Relaxed structures: V15W

One point defect at a time was put into V15W: V vacancy (site 1 of 7); V vacancy (site 4 of 7). The perfect cell has 32 atoms. Its lattice was held, and the atoms relaxed.

V15W (Cmmm), relaxed in PBEsol:
{"group": "Cmmm", "cell": {"a": 5.95, "b": 8.402, "c": 8.393}, "sites": [["V", "2a", 0, 0, 0], ["V", "2b", 0, 0.5, 0], ["V", "2c", 0, 0.5, 0.5], ["V", "4e", 0.25, 0.25, 0], ["V", "4f", 0.25, 0.25, 0.5], ["V", "8n", 0, 0.2516, 0.2455], ["V", "8o", 0.2482, 0.5, 0.2465], ["W", "2d", 0, 0, 0.5]]}

V15W (Cmmm), relaxed in r2SCAN+SOC:
{"group": "Cmmm", "cell": {"a": 5.98, "b": 8.49, "c": 8.458}, "sites": [["V", "2a", 0, 0, 0], ["V", "2b", 0, 0.5, 0], ["V", "2c", 0, 0.5, 0.5], ["V", "4e", 0.25, 0.25, 0], ["V", "4f", 0.25, 0.25, 0.5], ["V", "8n", 0, 0.2519, 0.2452], ["V", "8o", 0.2483, 0.5, 0.2467], ["W", "2d", 0, 0, 0.5]]}

A neutral V vacancy (site 1 of 7) in V15W (Cmmm), 32-atom cell, relaxed in r2SCAN:
{"group": "Immm", "cell": {"a": 5.979, "b": 8.494, "c": 16.917}, "sites": [["V", "2a", 0, 0, 0], ["V", "2c", 0, 0, 0.5], ["V", "2d", 0, 0.5, 0], ["V", "4i", 0, 0, 0.2476], ["V", "8k", 0.25, 0.25, 0.25], ["V", "8l", 0, 0.2387, 0.3728], ["V", "8l", 0, 0.2473, 0.1225], ["V", "8m", 0.241, 0.5, 0.3839], ["V", "8m", 0.2486, 0.5, 0.1222], ["V", "8n", 0.241, 0.2568, 0.5], ["W", "4j", 0, 0.5, 0.2522]]}

A neutral V vacancy (site 1 of 7) in V15W (Cmmm), 32-atom cell, relaxed in PBEsol:
{"group": "Immm", "cell": {"a": 5.95, "b": 8.402, "c": 16.787}, "sites": [["V", "2a", 0, 0, 0], ["V", "2c", 0, 0, 0.5], ["V", "2d", 0, 0.5, 0], ["V", "4i", 0, 0, 0.2477], ["V", "8k", 0.25, 0.25, 0.25], ["V", "8l", 0, 0.2399, 0.3735], ["V", "8l", 0, 0.2479, 0.1228], ["V", "8m", 0.2449, 0.5, 0.3831], ["V", "8m", 0.2492, 0.5, 0.1222], ["V", "8n", 0.2442, 0.2551, 0.5], ["W", "4j", 0, 0.5, 0.2523]]}

A neutral V vacancy (site 1 of 7) in V15W (Cmmm), 32-atom cell, relaxed in r2SCAN+SOC:
{"group": "Immm", "cell": {"a": 5.98, "b": 8.49, "c": 16.915}, "sites": [["V", "2b", 0, 0.5, 0.5], ["V", "2c", 0, 0, 0.5], ["V", "2d", 0, 0.5, 0], ["V", "4j", 0, 0.5, 0.2525], ["V", "8k", 0.25, 0.25, 0.25], ["V", "8l", 0, 0.2527, 0.3774], ["V", "8l", 0, 0.2613, 0.1272], ["V", "8m", 0.2409, 0, 0.1159], ["V", "8m", 0.2486, 0, 0.3779], ["V", "8n", 0.2407, 0.2432, 0], ["W", "4i", 0, 0, 0.2478]]}

A neutral V vacancy (site 4 of 7) in V15W (Cmmm), 32-atom cell, relaxed in r2SCAN:
{"group": "C2/m", "cell": {"a": 10.387, "b": 16.917, "c": 5.979, "beta": 125.14}, "sites": [["V", "2a", 0, 0, 0], ["V", "2b", 0, 0.5, 0], ["V", "2c", 0, 0, 0.5], ["V", "4f", 0.25, 0.25, 0.5], ["V", "4g", 0, 0.2527, 0], ["V", "4h", 0, 0.2516, 0.5], ["V", "4i", 0.241, 0.5, 0.9785], ["V", "4i", 0.2431, 0.5, 0.4998], ["V", "8j", 0.0006, 0.3859, 0.2686], ["V", "8j", 0.0011, 0.1214, 0.2549], ["V", "8j", 0.24, 0.1269, 0.244], ["V", "8j", 0.249, 0.3777, 0.2494], ["W", "4e", 0.25, 0.25, 0]]}

A neutral V vacancy (site 4 of 7) in V15W (Cmmm), 32-atom cell, relaxed in PBEsol:
{"group": "C2/m", "cell": {"a": 10.295, "b": 16.787, "c": 5.95, "beta": 125.3}, "sites": [["V", "2a", 0, 0, 0], ["V", "2b", 0, 0.5, 0], ["V", "2c", 0, 0, 0.5], ["V", "4f", 0.25, 0.25, 0.5], ["V", "4g", 0, 0.2524, 0], ["V", "4h", 0, 0.2517, 0.5], ["V", "4i", 0.242, 0.5, 0.9824], ["V", "4i", 0.244, 0.5, 0.4987], ["V", "8j", 0.0007, 0.3843, 0.2627], ["V", "8j", 0.0009, 0.1214, 0.2541], ["V", "8j", 0.2415, 0.1263, 0.2451], ["V", "8j", 0.249, 0.3774, 0.2498], ["W", "4e", 0.25, 0.25, 0]]}

A neutral V vacancy (site 4 of 7) in V15W (Cmmm), 32-atom cell, relaxed in r2SCAN+SOC:
{"group": "C2/m", "cell": {"a": 10.384, "b": 16.915, "c": 5.98, "beta": 125.16}, "sites": [["V", "2a", 0, 0, 0], ["V", "2b", 0, 0.5, 0], ["V", "2d", 0, 0.5, 0.5], ["V", "4f", 0.25, 0.25, 0.5], ["V", "4g", 0, 0.2471, 0], ["V", "4h", 0, 0.2483, 0.5], ["V", "4i", 0.2416, 0, 0.9799], ["V", "4i", 0.2436, 0, 0.4998], ["V", "8j", 0.0003, 0.1135, 0.271], ["V", "8j", 0.001, 0.3784, 0.2547], ["V", "8j", 0.2395, 0.3732, 0.2437], ["V", "8j", 0.2494, 0.1223, 0.2501], ["W", "4e", 0.25, 0.25, 0]]}
